Relaxed point defects in InAl3O6 (R3)

Each is one defect in a periodic cell, named by the atoms that it adds and removes. Nearby atoms may have rearranged, and its site needn't be the most stable one. Unless it was free, the lattice is the bulk crystal's, which may come from another functional.

One interstitial H atom (Al24HIn8O48, charge +1), loosely relaxed in r2SCAN:
81
Lattice="-4.9523 -8.5776 0 -9.9045 0 0 -4.9523 -2.8592 -8.8741" pbc="T T T"
H -14.014 -10.892 -8.637
In -14.896 -8.498 -8.467
In -9.88 -8.545 -8.412
In -12.387 -4.297 -8.43
In -7.415 -4.32 -8.389
O -13.951 -10.281 -7.833
O -8.858 -10.21 -7.757
O -16.81 -8.689 -7.752
O -11.876 -8.711 -7.771
O -13.955 -6.829 -7.766
O -9.004 -6.815 -7.753
O -6.349 -5.952 -7.762
O -11.311 -5.929 -7.761
O -14.342 -4.385 -7.765
O -6.581 -2.534 -7.759
O -9.384 -4.36 -7.741
O -11.519 -2.569 -7.727
Al -12.38 -7.153 -6.854
Al -7.423 -7.155 -6.834
Al -4.951 -2.863 -6.845
Al -9.987 -2.91 -6.724
Al -17.35 -10.012 -6.423
Al -12.323 -10.023 -6.381
Al -14.854 -5.72 -6.428
Al -9.902 -5.729 -6.428
O -13.227 -8.531 -5.679
O -15.621 -10.066 -5.607
O -10.632 -10.05 -5.625
O -8.26 -8.488 -5.632
O -15.753 -7.207 -5.637
O -10.811 -7.214 -5.649
O -13.127 -5.769 -5.634
O -8.171 -5.753 -5.635
O -10.739 -4.226 -5.598
O -5.793 -4.197 -5.647
O -13.289 -2.913 -5.625
O -8.343 -2.886 -5.64
Al -14.858 -8.587 -4.731
Al -9.894 -8.569 -4.731
Al -12.392 -4.295 -4.716
Al -7.429 -4.282 -4.729
In -12.383 -7.144 -4.002
In -7.419 -7.135 -3.996
In -4.945 -2.854 -3.981
In -9.906 -2.86 -3.924
O -11.322 -8.783 -3.338
O -6.379 -8.774 -3.294
O -14.326 -7.249 -3.338
O -9.377 -7.244 -3.329
O -11.496 -5.411 -3.314
O -6.532 -5.403 -3.316
O -8.831 -4.5 -3.326
O -3.886 -4.492 -3.32
O -11.863 -2.959 -3.313
O -6.9 -2.951 -3.33
O -9.018 -1.111 -3.324
O -4.06 -1.107 -3.296
Al -9.903 -5.718 -2.425
Al -4.935 -5.713 -2.416
Al -7.426 -1.424 -2.408
Al -2.475 -1.437 -2.397
Al -14.841 -8.575 -2.006
Al -9.931 -8.57 -2.029
Al -12.383 -4.286 -1.992
Al -7.417 -4.279 -2.001
O -13.123 -8.617 -1.199
O -10.732 -7.059 -1.19
O -5.729 -7.049 -1.211
O -13.272 -5.757 -1.189
O -8.315 -5.76 -1.189
O -10.642 -4.306 -1.215
O -5.693 -4.326 -1.188
O -8.261 -2.763 -1.209
O -3.304 -2.75 -1.185
O -10.818 -1.459 -1.188
O -5.853 -1.467 -1.199
O -8.23 -8.555 -1.109
Al -12.387 -7.152 -0.287
Al -7.305 -7.079 -0.347
Al -9.898 -2.832 -0.298
Al -4.956 -2.844 -0.294

One interstitial H atom (Al24HIn8O48, charge -1), loosely relaxed in r2SCAN:
81
Lattice="-4.9523 -8.5776 0 -9.9045 0 0 -4.9523 -2.8592 -8.8741" pbc="T T T"
In -14.871 -8.582 -8.419
In -9.901 -8.565 -8.419
In -12.381 -4.29 -8.389
In -7.418 -4.3 -8.419
O -16.373 -10.999 -7.803
O -8.841 -10.218 -7.755
O -16.82 -8.642 -7.754
O -13.969 -6.838 -7.754
O -8.979 -6.847 -7.753
O -11.245 -6.058 -7.805
O -6.391 -5.959 -7.754
O -14.479 -4.389 -7.805
O -9.38 -4.391 -7.755
O -13.785 -10.205 -7.749
O -11.849 -8.695 -7.748
O -6.557 -2.547 -7.748
Al -12.372 -7.156 -6.842
Al -7.429 -7.149 -6.826
Al -9.905 -2.85 -6.842
Al -4.962 -2.865 -6.843
H -12.379 -4.291 -6.703
Al -17.327 -9.994 -6.44
Al -12.382 -10.009 -6.42
Al -14.872 -5.721 -6.441
Al -9.896 -5.732 -6.441
O -15.604 -10.048 -5.615
O -10.668 -10.038 -5.624
O -13.214 -8.513 -5.624
O -8.264 -8.485 -5.624
O -15.761 -7.206 -5.623
O -10.802 -7.2 -5.615
O -13.184 -5.861 -5.56
O -8.166 -5.761 -5.624
O -10.618 -4.204 -5.558
O -5.785 -4.206 -5.616
O -8.309 -2.901 -5.624
O -13.338 -2.809 -5.56
Al -12.38 -4.29 -4.857
Al -14.853 -8.582 -4.72
Al -9.908 -8.582 -4.72
Al -7.428 -4.287 -4.721
In -12.386 -7.148 -3.966
In -7.428 -7.149 -3.983
In -9.902 -2.866 -3.966
In -4.949 -2.856 -3.967
O -11.323 -8.786 -3.304
O -6.372 -8.786 -3.315
O -14.34 -7.265 -3.299
O -9.374 -7.245 -3.315
O -11.486 -5.405 -3.33
O -6.539 -5.415 -3.315
O -8.824 -4.499 -3.299
O -3.89 -4.507 -3.33
O -11.862 -2.956 -3.33
O -6.899 -2.957 -3.304
O -9.017 -1.125 -3.303
O -4.074 -1.106 -3.299
Al -9.906 -5.714 -2.405
Al -4.947 -5.721 -2.405
Al -7.429 -1.431 -2.375
Al -2.481 -1.436 -2.405
Al -14.862 -8.582 -1.984
Al -9.906 -8.574 -1.983
Al -12.381 -4.29 -2.032
Al -7.425 -4.292 -1.984
O -13.127 -8.622 -1.185
O -8.179 -8.617 -1.181
O -5.786 -7.068 -1.182
O -10.733 -7.043 -1.218
O -13.274 -5.775 -1.202
O -8.323 -5.768 -1.181
O -10.649 -4.323 -1.202
O -5.683 -4.344 -1.218
O -8.259 -2.773 -1.186
O -3.316 -2.778 -1.202
O -10.824 -1.488 -1.218
O -5.853 -1.48 -1.185
Al -12.367 -7.15 -0.282
Al -7.429 -7.15 -0.269
Al -4.96 -2.872 -0.282
Al -9.911 -2.849 -0.282
